Relaxed structures: Fm-3m LiI(110) on F-43m InP(110)

1 cell of LiI(110) on 1 of InP(110), with [1-10] along [1-10]; the film is strained by −1.4% and −1.4% in the plane and +0.9% along its normal. The learned potential PET-MAD placed the film on the substrate, for up to three pairs of terminations. DFT then relaxed up to 6 Å on each side of the interface, with the rest of the substrate held and the rest of the film rigid, and the same atoms of each slab alone.

The interface (9 I, 11 In, 9 Li and 11 P atoms), relaxed in r2SCAN+rVV10:
40
Lattice="4.162 0 0 0 5.886 0 0 0 53.76" pbc="T T F"
P 2.079 4.235 6.753
In 4.16 5.468 7.414
In 2.084 2.93 8.973
P 0.002 1.466 9.073
P 2.082 4.383 11.107
In 0.002 5.865 11.167
P 0 1.472 13.213
In 2.081 2.943 13.213
In 0 0 15.294
P 2.081 4.415 15.294
P 0 1.472 17.375
In 2.081 2.943 17.375
In 0 0 19.456
P 2.081 4.415 19.456
P 0 1.472 21.537
In 2.081 2.943 21.537
P 2.083 4.394 23.641
In 0.002 5.864 23.585
P 4.159 1.495 25.642
In 2.077 2.953 25.77
In 0.016 5.661 27.457
P 2.1 4.286 27.927
I 0.313 1.202 30.097
Li 0.779 3.96 30.105
Li 2.487 1.111 32.139
I 2.608 4.088 32.207
I 0.495 1.143 34.298
Li 0.53 4.083 34.298
Li 2.586 1.141 36.418
I 2.586 4.084 36.418
I 0.505 1.141 38.549
Li 0.505 4.084 38.549
Li 2.586 1.141 40.679
I 2.586 4.084 40.679
Li 0.506 4.084 42.692
I 0.504 1.133 42.784
I 2.589 4.089 44.835
Li 2.595 1.15 45.127
Li 0.507 4.093 46.649
I 0.512 1.143 47.082

The strained slab of Fm-3m LiI(110) alone (9 I and 9 Li atoms), relaxed in r2SCAN+rVV10:
18
Lattice="4.162 0 0 0 5.886 0 0 0 30.24" pbc="T T F"
I 0.516 1.143 6.586
Li 0.51 4.111 7.02
Li 2.601 1.146 8.54
I 2.592 4.085 8.832
I 0.509 1.144 10.886
Li 0.515 4.087 10.976
Li 2.592 1.144 12.99
I 2.592 4.087 12.99
I 0.511 1.144 15.121
Li 0.511 4.087 15.121
Li 2.592 1.144 17.252
I 2.592 4.087 17.252
Li 0.512 4.086 19.264
I 0.51 1.135 19.356
I 2.595 4.091 21.407
Li 2.602 1.152 21.7
Li 0.513 4.095 23.221
I 0.518 1.145 23.654
